Relaxed structures: Fm-3m MgSe(100) on Pbam PbZrO3(001)

9 cells of MgSe(100) on 2 of PbZrO3(001), with [01-1] along [100]; the film is strained by +2.1% and +1.7% in the plane and −0.8% along its normal. The learned potential PET-MAD placed the film on the substrate, for up to three pairs of terminations. DFT then relaxed up to 6 Å on each side of the interface, with the rest of the substrate held and the rest of the film rigid, and the same atoms of each slab alone.

The interface (Mg63O144Pb48Se63Zr48), relaxed in r2SCAN+rVV10:
366
Lattice="11.761 0 0 0 11.8044 0 0 0 56" pbc="T T F"
O 0.055 2.835 6.928
O 5.936 2.835 6.928
O 2.994 3.064 6.929
O 8.875 3.064 6.929
O 2.888 8.742 6.926
O 8.769 8.742 6.926
O 5.832 8.959 6.916
O 11.713 8.959 6.916
O 2.938 0.002 7.202
O 8.818 0.002 7.202
Zr 4.312 1.585 7.23
Zr 10.193 1.585 7.23
Zr 1.372 4.317 7.232
Zr 7.252 4.317 7.232
O 5.872 5.895 7.208
O 11.753 5.895 7.208
Zr 4.505 7.492 7.23
Zr 10.386 7.492 7.23
Zr 1.564 10.216 7.233
Zr 7.445 10.216 7.233
O 2.937 5.903 7.513
O 8.818 5.903 7.513
O 0.001 11.802 7.512
O 5.882 11.802 7.512
Pb 1.255 1.322 9.028
Pb 7.135 1.322 9.028
Pb 4.201 4.589 9.025
Pb 10.082 4.589 9.025
Pb 1.68 7.224 9.037
Pb 7.561 7.224 9.037
Pb 4.617 10.495 9.044
Pb 10.498 10.495 9.044
O 4.401 1.775 9.169
O 10.281 1.775 9.169
O 1.453 4.12 9.171
O 7.333 4.12 9.171
O 4.426 7.681 9.17
O 10.306 7.681 9.17
O 1.484 10.019 9.172
O 7.365 10.019 9.172
O 0.002 0 10.767
O 5.883 0 10.767
O 2.937 5.905 10.764
O 8.817 5.905 10.764
O 5.878 5.901 11.106
O 11.758 5.901 11.106
O 2.945 11.802 11.103
O 8.825 11.802 11.103
Zr 4.368 1.481 11.246
Zr 10.248 1.481 11.246
Zr 1.427 4.426 11.245
Zr 7.308 4.426 11.245
Zr 4.452 7.381 11.245
Zr 10.332 7.381 11.245
Zr 1.513 10.328 11.246
Zr 7.393 10.328 11.246
O 0.182 2.816 11.503
O 6.062 2.816 11.503
O 3.122 3.086 11.503
O 9.002 3.086 11.503
O 2.759 8.718 11.503
O 8.639 8.718 11.503
O 5.699 8.989 11.503
O 11.579 8.989 11.503
O 4.705 1.11 13.289
O 10.585 1.11 13.289
Pb 1.231 1.52 13.289
Pb 7.112 1.52 13.289
Pb 4.172 4.382 13.289
Pb 10.052 4.382 13.289
O 1.764 4.792 13.289
O 7.645 4.792 13.289
O 4.116 7.013 13.289
O 9.997 7.013 13.289
Pb 1.709 7.422 13.289
Pb 7.589 7.422 13.289
Pb 4.649 10.284 13.289
Pb 10.53 10.284 13.289
O 1.176 10.694 13.289
O 7.056 10.694 13.289
O 0.182 2.816 15.075
O 6.062 2.816 15.075
O 3.122 3.086 15.075
O 9.002 3.086 15.075
O 2.759 8.718 15.075
O 8.639 8.718 15.075
O 5.699 8.989 15.075
O 11.579 8.989 15.075
Zr 4.36 1.469 15.34
Zr 10.241 1.469 15.34
Zr 1.42 4.433 15.34
Zr 7.301 4.433 15.34
Zr 4.46 7.371 15.34
Zr 10.341 7.371 15.34
Zr 1.52 10.335 15.34
Zr 7.401 10.335 15.34
O 2.94 0 15.52
O 8.821 0 15.52
O 0 5.902 15.52
O 5.88 5.902 15.52
O 0 0 15.727
O 5.88 0 15.727
O 2.94 5.902 15.727
O 8.821 5.902 15.727
Pb 1.189 1.45 17.385
Pb 7.069 1.45 17.385
O 4.562 1.858 17.385
O 10.443 1.858 17.385
O 1.622 4.045 17.385
O 7.502 4.045 17.385
Pb 4.129 4.452 17.385
Pb 10.009 4.452 17.385
Pb 1.752 7.352 17.385
Pb 7.632 7.352 17.385
O 4.259 7.76 17.385
O 10.139 7.76 17.385
O 1.319 9.947 17.385
O 7.199 9.947 17.385
Pb 4.692 10.354 17.385
Pb 10.572 10.354 17.385
O 0 0 19.043
O 5.88 0 19.043
O 2.94 5.902 19.043
O 8.821 5.902 19.043
O 2.94 0 19.25
O 8.821 0 19.25
O 0 5.902 19.25
O 5.88 5.902 19.25
Zr 4.36 1.469 19.43
Zr 10.241 1.469 19.43
Zr 1.42 4.433 19.43
Zr 7.301 4.433 19.43
Zr 4.46 7.371 19.43
Zr 10.341 7.371 19.43
Zr 1.52 10.335 19.43
Zr 7.401 10.335 19.43
O 0.182 2.816 19.696
O 6.062 2.816 19.696
O 3.122 3.086 19.696
O 9.002 3.086 19.696
O 2.759 8.718 19.696
O 8.639 8.718 19.696
O 5.699 8.989 19.696
O 11.579 8.989 19.696
O 4.705 1.11 21.482
O 10.585 1.11 21.482
Pb 1.231 1.52 21.482
Pb 7.112 1.52 21.482
Pb 4.172 4.382 21.482
Pb 10.052 4.382 21.482
O 1.764 4.792 21.482
O 7.645 4.792 21.482
O 4.116 7.013 21.482
O 9.997 7.013 21.482
Pb 1.709 7.422 21.482
Pb 7.589 7.422 21.482
Pb 4.649 10.284 21.482
Pb 10.53 10.284 21.482
O 1.176 10.694 21.482
O 7.056 10.694 21.482
O 0.182 2.816 23.267
O 6.062 2.816 23.267
O 3.122 3.086 23.267
O 9.002 3.086 23.267
O 2.759 8.718 23.267
O 8.639 8.718 23.267
O 5.699 8.989 23.267
O 11.579 8.989 23.267
Zr 4.36 1.469 23.533
Zr 10.241 1.469 23.533
Zr 1.42 4.433 23.533
Zr 7.301 4.433 23.533
Zr 4.46 7.371 23.533
Zr 10.341 7.371 23.533
Zr 1.52 10.335 23.533
Zr 7.401 10.335 23.533
O 2.94 0 23.713
O 8.821 0 23.713
O 0 5.902 23.713
O 5.88 5.902 23.713
O 0 0 23.92
O 5.88 0 23.92
O 2.94 5.902 23.92
O 8.821 5.902 23.92
Pb 7.05 1.425 25.522
Pb 1.163 1.467 25.52
Pb 10.023 4.438 25.525
Pb 4.086 4.472 25.519
O 4.625 1.753 25.555
O 10.391 1.815 25.575
O 1.564 4.128 25.566
O 7.575 4.11 25.567
Pb 1.736 7.342 25.627
Pb 7.647 7.433 25.598
O 4.252 7.824 25.556
O 1.288 9.924 25.576
Pb 4.659 10.285 25.605
Pb 10.593 10.371 25.619
O 10.158 7.683 25.681
O 7.276 9.957 25.66
O 0.094 0.085 27.118
O 3.06 5.832 27.111
O 6.196 0.183 27.376
O 9.164 5.63 27.446
O 6.068 6.128 27.411
O 3.147 11.534 27.422
Zr 4.275 1.504 27.591
Zr 7.223 4.402 27.591
Zr 4.45 7.377 27.63
Zr 1.488 10.33 27.642
Zr 10.237 1.487 27.654
O 2.858 2.881 27.743
Zr 1.416 4.394 27.655
O 5.835 2.974 27.828
O 11.654 3.072 27.831
O 0.261 6.217 27.77
Zr 10.326 7.394 27.755
O 2.564 8.554 27.844
O 5.486 9.192 27.82
Zr 7.361 10.271 27.76
O 9.036 11.5 27.829
O 8.733 2.839 27.925
O 8.422 8.45 27.967
O 11.377 9.185 27.962
Pb 6.925 1.348 29.446
O 4.676 0.959 29.495
Pb 9.83 4.452 29.508
O 7.601 4.923 29.523
O 10.775 1.072 29.58
O 1.989 4.849 29.562
O 4.069 6.849 29.55
Pb 1.718 7.154 29.589
Pb 4.399 10.491 29.57
O 1.162 10.954 29.578
Pb 10.6 10.585 29.698
Pb 4.188 4.599 29.778
Pb 7.554 7.175 29.768
Pb 1.183 1.401 29.874
O 9.932 6.955 29.913
O 6.81 10.653 29.863
Mg 6.885 10.555 31.831
Mg 10.411 7.053 31.858
Se 8.283 0.94 32.679
Se 4.198 1.222 32.696
Se 8.168 4.849 32.725
Se 0.374 4.981 32.667
Se 8.459 8.73 32.723
Se 0.52 8.95 32.675
Se 4.486 8.971 32.662
Se 0.383 1.016 32.779
Se 4.299 5.073 32.773
Mg 2.482 10.9 32.937
Mg 6.316 2.911 32.993
Mg 10.198 3.018 32.961
Mg 2.345 3.093 33.003
Mg 6.313 6.91 33.015
Mg 2.47 7.052 32.992
Mg 10.267 10.852 33.039
Mg 4.391 0.991 35.415
Mg 0.348 5.039 35.439
Mg 8.331 5.004 35.45
Mg 0.451 1.048 35.541
Mg 8.207 0.964 35.48
Se 6.287 3.005 35.55
Se 10.199 2.951 35.531
Mg 4.329 4.966 35.549
Se 10.223 6.94 35.544
Se 2.416 6.978 35.539
Mg 0.384 8.835 35.471
Mg 8.287 8.882 35.511
Mg 4.439 8.997 35.465
Se 2.386 10.872 35.52
Se 6.345 10.858 35.524
Se 2.333 3.062 35.562
Se 6.303 6.928 35.556
Se 10.253 10.862 35.567
Se 0.429 1.037 38.224
Se 4.349 1.037 38.224
Se 8.27 1.037 38.224
Mg 2.389 3.004 38.224
Mg 6.309 3.004 38.224
Mg 10.23 3.004 38.224
Se 0.429 4.971 38.224
Se 4.349 4.971 38.224
Se 8.27 4.971 38.224
Mg 2.389 6.939 38.224
Mg 6.309 6.939 38.224
Mg 10.23 6.939 38.224
Se 0.429 8.906 38.224
Se 4.349 8.906 38.224
Se 8.27 8.906 38.224
Mg 2.389 10.874 38.224
Mg 6.309 10.874 38.224
Mg 10.23 10.874 38.224
Mg 0.429 1.037 40.926
Mg 4.349 1.037 40.926
Mg 8.27 1.037 40.926
Se 2.389 3.004 40.926
Se 6.309 3.004 40.926
Se 10.23 3.004 40.926
Mg 0.429 4.971 40.926
Mg 4.349 4.971 40.926
Mg 8.27 4.971 40.926
Se 2.389 6.939 40.926
Se 6.309 6.939 40.926
Se 10.23 6.939 40.926
Mg 0.429 8.906 40.926
Mg 4.349 8.906 40.926
Mg 8.27 8.906 40.926
Se 2.389 10.874 40.926
Se 6.309 10.874 40.926
Se 10.23 10.874 40.926
Se 0.429 1.037 43.629
Se 4.349 1.037 43.629
Se 8.27 1.037 43.629
Mg 2.389 3.004 43.629
Mg 6.309 3.004 43.629
Mg 10.23 3.004 43.629
Se 0.429 4.971 43.629
Se 4.349 4.971 43.629
Se 8.27 4.971 43.629
Mg 2.389 6.939 43.629
Mg 6.309 6.939 43.629
Mg 10.23 6.939 43.629
Se 0.429 8.906 43.629
Se 4.349 8.906 43.629
Se 8.27 8.906 43.629
Mg 2.389 10.874 43.629
Mg 6.309 10.874 43.629
Mg 10.23 10.874 43.629
Se 2.389 3.001 46.292
Se 6.309 3.001 46.292
Se 10.229 3.001 46.292
Se 2.389 6.935 46.292
Se 6.309 6.935 46.292
Se 10.229 6.935 46.292
Se 2.389 10.87 46.292
Se 6.309 10.87 46.292
Se 10.229 10.87 46.292
Mg 0.434 1.039 46.388
Mg 4.354 1.039 46.388
Mg 8.274 1.039 46.388
Mg 0.434 4.974 46.388
Mg 4.354 4.974 46.388
Mg 8.274 4.974 46.388
Mg 0.434 8.909 46.388
Mg 4.354 8.909 46.388
Mg 8.274 8.909 46.388
Mg 2.391 3.003 48.899
Mg 6.312 3.003 48.899
Mg 10.232 3.003 48.899
Mg 2.391 6.938 48.899
Mg 6.312 6.938 48.899
Mg 10.232 6.938 48.899
Mg 2.391 10.873 48.899
Mg 6.312 10.873 48.899
Mg 10.232 10.873 48.899
Se 0.431 1.031 49.102
Se 4.351 1.031 49.102
Se 8.271 1.031 49.102
Se 0.431 4.965 49.102
Se 4.351 4.965 49.102
Se 8.271 4.965 49.102
Se 0.431 8.9 49.102
Se 4.351 8.9 49.102
Se 8.271 8.9 49.102
